Relaxed structures from a DFT study of Ti at the coincidence interface of Cu(111) with Si-terminated 3C-SiC(111)

They can include metastable forms and reference structures, such as a clean host or a free molecule. Learned potentials proposed many of the starting structures, and made any amorphous part.

A slab (C36Cu90Si36Ti, net moment 2.6 μB), relaxed in r2SCAN with the first 31 atoms held:
163
Lattice="8.8487 2.1895 0 -6.3205 6.5684 0 0 0 35.41" pbc="T T F"
Si -2.102 2.193 14.074
Si 0.854 2.906 14.081
Si 3.801 3.646 14.077
Si -4.214 4.379 14.081
Si -1.255 5.105 14.096
Si 1.691 5.828 14.074
Si -6.311 6.565 14.053
Si -3.354 7.295 14.074
Si -0.404 8.031 14.081
C 4.23 1.941 14.643
C 2.111 4.127 14.643
C 5.064 4.869 14.643
C 1.278 1.195 14.693
C 7.186 2.686 14.693
C -0.829 3.401 14.708
C -2.944 5.589 14.708
C 0.008 6.327 14.708
C 2.941 7.057 14.693
Cu -1.25 2.238 16.516
Cu -0.014 4.308 16.505
Cu -2.566 4.429 16.505
Cu -3.741 6.535 16.516
Cu 1.226 6.544 16.516
Cu -6.311 6.565 16.517
Cu -1.185 6.579 16.505
Cu 1.317 2.078 16.568
Cu 3.895 2.175 16.596
Cu 6.401 2.278 16.568
Cu 2.481 4.3 16.596
Cu 5.029 4.463 16.596
Cu 3.686 6.581 16.568
Ti 4.214 1.97 4.736
Si 0.008 0.003 6.548
Si 0.877 2.912 6.495
Si 3.799 3.657 6.462
Si -4.193 4.368 6.527
Si 6.73 4.361 6.495
Si -1.259 5.123 6.504
Si 1.689 5.822 6.53
Si -3.367 7.287 6.468
Si -0.404 8.02 6.469
C 1.274 1.211 7.121
C 4.224 1.939 7.144
C 7.173 2.671 7.12
C -0.833 3.4 7.072
C 2.119 4.133 7.136
C 5.062 4.863 7.136
C -2.943 5.591 7.125
C 0.013 6.321 7.124
C 2.959 7.049 7.099
Si 1.275 1.215 9.024
Si 4.223 1.945 9.008
Si 7.17 2.673 9.023
Si -0.834 3.402 9.007
Si 2.115 4.131 9.03
Si 5.066 4.862 9.03
Si -2.937 5.593 9.025
Si 0.007 6.32 9.025
Si 2.959 7.05 9.027
C -0.413 1.701 9.635
C 2.539 2.427 9.648
C 5.487 3.158 9.647
C -2.516 3.89 9.646
C 0.426 4.616 9.646
C 3.379 5.35 9.649
C -4.626 6.078 9.64
C -1.676 6.811 9.648
C 1.274 7.538 9.64
Si -0.413 1.703 11.537
Si 2.539 2.427 11.546
Si 5.487 3.16 11.546
Si 3.378 5.349 11.55
Si -4.625 6.078 11.54
Si 1.272 7.538 11.54
Si -2.518 3.891 11.551
Si 0.427 4.614 11.551
Si -1.673 6.809 11.55
C -2.092 2.188 12.166
C 0.85 2.909 12.169
C 3.801 3.645 12.16
C -4.208 4.38 12.168
C -1.255 5.106 12.184
C 1.689 5.838 12.165
C -6.311 6.566 12.155
C -3.363 7.289 12.166
C -0.406 8.026 12.169
Cu -0.008 1.449 18.612
Cu 2.555 1.456 18.621
Cu 5.098 1.454 18.613
Cu -1.279 3.648 18.587
Cu 1.256 3.617 18.614
Cu 3.801 3.644 18.629
Cu 6.319 3.659 18.622
Cu 0.018 5.812 18.587
Cu 2.531 5.816 18.62
Cu -5.043 5.851 18.611
Cu -2.504 5.853 18.587
Cu 5.051 5.862 18.613
Cu 1.288 8.011 18.612
Cu 1.269 0.722 20.679
Cu -2.526 2.916 20.676
Cu -0.005 2.905 20.673
Cu 2.532 2.906 20.688
Cu 5.066 2.907 20.689
Cu 7.589 2.906 20.68
Cu -3.782 5.111 20.673
Cu -1.257 5.1 20.661
Cu 1.268 5.091 20.674
Cu 3.8 5.101 20.687
Cu -2.512 7.29 20.675
Cu 0.016 7.281 20.672
Cu 2.539 7.287 20.68
Cu -1.266 2.175 22.74
Cu 1.264 2.174 22.742
Cu 3.796 2.176 22.747
Cu 6.323 2.172 22.741
Cu -2.524 4.371 22.735
Cu 0.001 4.362 22.736
Cu 2.531 4.364 22.739
Cu 5.058 4.367 22.741
Cu 1.269 6.55 22.736
Cu -3.785 6.561 22.738
Cu -1.256 6.555 22.737
Cu 3.799 6.559 22.737
Cu 2.531 8.743 22.741
Cu -0.005 1.443 24.801
Cu 2.53 1.447 24.814
Cu 5.054 1.445 24.814
Cu -1.266 3.634 24.8
Cu 1.269 3.63 24.802
Cu 3.792 3.631 24.813
Cu 6.312 3.63 24.802
Cu -5.055 5.829 24.798
Cu -2.526 5.832 24.802
Cu 0.003 5.822 24.802
Cu 2.531 5.823 24.798
Cu 5.055 5.826 24.801
Cu 1.261 8.009 24.799
Cu 7.575 2.897 26.846
Cu -3.792 5.09 26.846
Cu 1.262 5.082 26.848
Cu 2.527 7.276 26.847
Cu 1.265 0.715 26.858
Cu -2.531 2.894 26.85
Cu -0.003 2.901 26.85
Cu 2.544 2.885 26.897
Cu 5.032 2.886 26.896
Cu -1.272 5.087 26.851
Cu 3.79 5.079 26.859
Cu -2.532 7.299 26.896
Cu -0.012 7.277 26.86
Cu -1.278 2.165 28.897
Cu 1.235 2.167 28.87
Cu 6.34 2.163 28.87
Cu 0 4.349 28.9
Cu -2.528 4.363 28.899
Cu 2.513 4.379 28.871
Cu 5.064 4.378 28.872
Cu -3.811 6.525 28.868
Cu -1.255 6.523 28.872
Cu 3.786 6.54 28.898
Cu 1.258 6.551 28.898
Cu 2.529 8.734 28.896

A slab (C36Cu90Si36Ti, net moment 7.4 μB), relaxed in r2SCAN with the first 31 atoms held:
163
Lattice="8.8487 2.1895 0 -6.3205 6.5684 0 0 0 35.41" pbc="T T F"
Si -2.102 2.193 14.074
Si 0.854 2.906 14.081
Si 3.801 3.646 14.077
Si -4.214 4.379 14.081
Si -1.255 5.105 14.096
Si 1.691 5.828 14.074
Si -6.311 6.565 14.053
Si -3.354 7.295 14.074
Si -0.404 8.031 14.081
C 4.23 1.941 14.643
C 2.111 4.127 14.643
C 5.064 4.869 14.643
C 1.278 1.195 14.693
C 7.186 2.686 14.693
C -0.829 3.401 14.708
C -2.944 5.589 14.708
C 0.008 6.327 14.708
C 2.941 7.057 14.693
Cu -1.25 2.238 16.516
Cu -0.014 4.308 16.505
Cu -2.566 4.429 16.505
Cu -3.741 6.535 16.516
Cu 1.226 6.544 16.516
Cu -6.311 6.565 16.517
Cu -1.185 6.579 16.505
Cu 1.317 2.078 16.568
Cu 3.895 2.175 16.596
Cu 6.401 2.278 16.568
Cu 2.481 4.3 16.596
Cu 5.029 4.463 16.596
Cu 3.686 6.581 16.568
Si -2.099 2.188 6.505
Si 0.851 2.918 6.506
Si 3.801 3.646 6.503
Si -4.203 4.375 6.506
Si -1.255 5.105 6.501
Si 1.693 5.833 6.505
Si -6.312 6.565 6.502
Si -3.36 7.295 6.506
Si -0.414 8.023 6.506
C 1.273 1.213 7.11
C 4.223 1.943 7.118
C 7.172 2.672 7.11
C -0.835 3.403 7.114
C 2.116 4.132 7.118
C 5.065 4.862 7.118
C -2.94 5.592 7.114
C 0.009 6.321 7.114
C 2.959 7.051 7.109
Si 1.274 1.213 9.018
Si 4.223 1.943 9.024
Si 7.171 2.673 9.018
Si -0.835 3.403 9.023
Si 2.115 4.131 9.024
Si 5.065 4.863 9.024
Si -2.939 5.592 9.023
Si 0.009 6.32 9.023
Si 2.959 7.051 9.018
C -0.412 1.699 9.637
C 2.536 2.427 9.643
C 5.489 3.159 9.643
C -2.519 3.891 9.647
C 0.429 4.618 9.647
C 3.378 5.35 9.643
C -4.627 6.079 9.636
C -1.675 6.807 9.647
C 1.274 7.538 9.636
Si -0.412 1.7 11.539
Si 2.538 2.428 11.547
Si 5.488 3.161 11.547
Si 3.378 5.349 11.547
Si -4.625 6.078 11.538
Si 1.272 7.538 11.538
Si -2.521 3.892 11.553
Si 0.429 4.616 11.553
Si -1.673 6.808 11.553
C -2.092 2.188 12.164
C 0.85 2.909 12.166
C 3.801 3.646 12.157
C -4.21 4.381 12.166
C -1.255 5.105 12.182
C 1.69 5.839 12.164
C -6.311 6.565 12.155
C -3.363 7.289 12.164
C -0.405 8.026 12.166
Cu -0.008 1.45 18.613
Cu 2.555 1.457 18.621
Cu 5.097 1.454 18.613
Cu -1.278 3.648 18.587
Cu 1.258 3.617 18.613
Cu 3.802 3.644 18.629
Cu 6.32 3.657 18.62
Cu 0.018 5.812 18.587
Cu 2.531 5.817 18.621
Cu -5.044 5.852 18.612
Cu -2.506 5.853 18.586
Cu 5.051 5.862 18.614
Cu 1.288 8.01 18.612
Cu 1.271 0.723 20.68
Cu -2.525 2.913 20.673
Cu -0.001 2.908 20.67
Cu 2.534 2.908 20.689
Cu 5.067 2.907 20.69
Cu 7.591 2.906 20.681
Cu -3.783 5.112 20.673
Cu -1.259 5.102 20.658
Cu 1.269 5.093 20.674
Cu 3.8 5.103 20.688
Cu -2.513 7.291 20.676
Cu 0.017 7.282 20.672
Cu 2.539 7.289 20.683
Cu -1.26 2.176 22.733
Cu 1.265 2.175 22.741
Cu 3.797 2.175 22.748
Cu 6.328 2.172 22.742
Cu -2.525 4.365 22.73
Cu -0.002 4.366 22.73
Cu 2.531 4.365 22.742
Cu 5.06 4.366 22.74
Cu -3.785 6.557 22.74
Cu -1.257 6.554 22.736
Cu 1.27 6.551 22.741
Cu 3.798 6.558 22.743
Cu 2.533 8.743 22.746
Cu 0.001 1.447 24.805
Cu 2.528 1.446 24.807
Cu 5.06 1.445 24.808
Cu -1.265 3.635 24.794
Cu 1.261 3.636 24.799
Cu 3.792 3.637 24.807
Cu 6.324 3.636 24.799
Cu -5.053 5.826 24.81
Cu -2.524 5.822 24.799
Cu 0.001 5.825 24.804
Cu 2.53 5.825 24.81
Cu 5.057 5.822 24.804
Cu 1.267 8.012 24.811
Cu 1.264 0.716 26.868
Cu -2.525 2.901 26.856
Cu -0.006 2.904 26.856
Cu 2.535 2.898 26.877
Cu 5.049 2.894 26.877
Cu 7.588 2.902 26.857
Cu -3.791 5.083 26.858
Cu -1.266 5.085 26.857
Cu 1.259 5.092 26.859
Cu 3.794 5.086 26.87
Cu -2.531 7.286 26.876
Cu -0.005 7.278 26.869
Cu 2.529 7.279 26.873
Cu -1.287 2.171 28.909
Cu 1.221 2.154 28.915
Cu 6.362 2.181 28.915
Cu 0.009 4.339 28.909
Cu -2.515 4.375 28.909
Cu 2.495 4.391 28.915
Cu 5.064 4.403 28.916
Cu -6.301 6.548 28.919
Cu -3.804 6.505 28.912
Cu -1.231 6.52 28.915
Cu 3.781 6.532 28.919
Cu 1.254 6.568 28.919
Ti 3.792 2.17 29.094

A slab (C36Cu91Si36Ti, net moment 6.5 μB), relaxed in r2SCAN with the first 31 atoms held:
164
Lattice="8.8487 2.1895 0 -6.3205 6.5684 0 0 0 35.41" pbc="T T F"
Si -2.102 2.193 14.074
Si 0.854 2.906 14.081
Si 3.801 3.646 14.077
Si -4.214 4.379 14.081
Si -1.255 5.105 14.096
Si 1.691 5.828 14.074
Si -6.311 6.565 14.053
Si -3.354 7.295 14.074
Si -0.404 8.031 14.081
C 4.23 1.941 14.643
C 2.111 4.127 14.643
C 5.064 4.869 14.643
C 1.278 1.195 14.693
C 7.186 2.686 14.693
C -0.829 3.401 14.708
C -2.944 5.589 14.708
C 0.008 6.327 14.708
C 2.941 7.057 14.693
Cu -1.25 2.238 16.516
Cu -0.014 4.308 16.505
Cu -2.566 4.429 16.505
Cu -3.741 6.535 16.516
Cu 1.226 6.544 16.516
Cu -6.311 6.565 16.517
Cu -1.185 6.579 16.505
Cu 1.317 2.078 16.568
Cu 3.895 2.175 16.596
Cu 6.401 2.278 16.568
Cu 2.481 4.3 16.596
Cu 5.029 4.463 16.596
Cu 3.686 6.581 16.568
Ti -0.84 3.428 4.749
Si 0.005 0.015 6.503
Si 0.865 2.911 6.471
Si 3.8 3.652 6.52
Si -4.183 4.37 6.512
Si 6.741 4.365 6.471
Si -1.259 5.121 6.464
Si 1.679 5.82 6.512
Si -3.364 7.288 6.516
Si -0.407 8.019 6.516
C 1.278 1.212 7.12
C 4.223 1.942 7.11
C 7.169 2.669 7.12
C -0.834 3.399 7.138
C 2.118 4.129 7.128
C 5.065 4.859 7.128
C -2.938 5.594 7.13
C 0.007 6.322 7.13
C 2.959 7.05 7.074
Si 1.272 1.213 9.02
Si 4.224 1.942 9.029
Si 7.173 2.674 9.02
Si -0.835 3.405 9.006
Si 2.114 4.131 9.029
Si 5.067 4.863 9.029
Si -2.939 5.591 9.028
Si 0.01 6.319 9.028
Si 2.959 7.051 9.011
C -0.413 1.702 9.638
C 2.537 2.427 9.646
C 5.489 3.159 9.646
C 3.378 5.352 9.642
C -4.628 6.077 9.637
C 1.276 7.538 9.637
C -2.517 3.89 9.651
C 0.428 4.616 9.651
C -1.675 6.808 9.651
Si -0.412 1.702 11.536
Si 2.538 2.427 11.548
Si 5.488 3.161 11.549
Si 3.377 5.351 11.547
Si -4.627 6.076 11.538
Si 1.275 7.538 11.538
Si -2.52 3.891 11.552
Si 0.428 4.615 11.552
Si -1.673 6.809 11.555
C -2.092 2.188 12.166
C 0.85 2.909 12.169
C 3.801 3.647 12.158
C -4.209 4.381 12.168
C -1.255 5.105 12.184
C 1.69 5.839 12.166
C -6.312 6.566 12.157
C -3.363 7.288 12.165
C -0.404 8.026 12.168
Cu -0.008 1.45 18.612
Cu 2.554 1.457 18.62
Cu 5.097 1.454 18.613
Cu -1.278 3.649 18.587
Cu 1.256 3.617 18.613
Cu 3.802 3.644 18.629
Cu 6.32 3.659 18.621
Cu 0.018 5.813 18.587
Cu 2.53 5.817 18.621
Cu -5.044 5.852 18.612
Cu -2.505 5.853 18.586
Cu 5.051 5.862 18.614
Cu 1.287 8.011 18.612
Cu 1.27 0.724 20.68
Cu -2.525 2.917 20.675
Cu -0.004 2.907 20.672
Cu 2.532 2.909 20.686
Cu 5.067 2.908 20.688
Cu 7.591 2.908 20.681
Cu -3.784 5.112 20.673
Cu -1.258 5.101 20.66
Cu 1.268 5.093 20.674
Cu 3.8 5.103 20.688
Cu -2.514 7.291 20.674
Cu 0.016 7.282 20.672
Cu 2.539 7.289 20.681
Cu -1.265 2.176 22.739
Cu 1.262 2.176 22.741
Cu 3.796 2.176 22.74
Cu 6.326 2.173 22.741
Cu -2.525 4.369 22.735
Cu -0.001 4.364 22.735
Cu 2.529 4.367 22.74
Cu 5.06 4.367 22.74
Cu -3.787 6.558 22.739
Cu -1.258 6.554 22.735
Cu 1.268 6.552 22.739
Cu 3.797 6.559 22.741
Cu 2.531 8.744 22.744
Cu -0.003 1.448 24.804
Cu 2.526 1.448 24.803
Cu 5.056 1.447 24.805
Cu -1.266 3.637 24.802
Cu 1.262 3.637 24.804
Cu 3.791 3.637 24.803
Cu 6.319 3.635 24.804
Cu -5.056 5.828 24.805
Cu -2.528 5.827 24.803
Cu 0 5.825 24.804
Cu 2.528 5.827 24.805
Cu 5.056 5.827 24.804
Cu 1.264 8.014 24.806
Cu 1.258 0.712 26.86
Cu -2.533 2.9 26.861
Cu -0.006 2.901 26.86
Cu 2.524 2.9 26.861
Cu 5.051 2.9 26.862
Cu 7.578 2.899 26.861
Cu -3.796 5.09 26.86
Cu -1.269 5.089 26.861
Cu 1.26 5.089 26.862
Cu 3.788 5.089 26.862
Cu -2.533 7.278 26.861
Cu -0.005 7.277 26.862
Cu 2.526 7.279 26.861
Cu -1.269 2.168 28.902
Cu 1.258 2.17 28.902
Cu 3.787 2.168 28.903
Cu 6.315 2.167 28.903
Cu -2.533 4.358 28.903
Cu -0.004 4.359 28.903
Cu 2.524 4.358 28.904
Cu 5.052 4.357 28.904
Cu -3.798 6.548 28.901
Cu -1.269 6.547 28.904
Cu 1.26 6.548 28.904
Cu 3.788 6.547 28.903
Cu 2.522 8.737 28.902
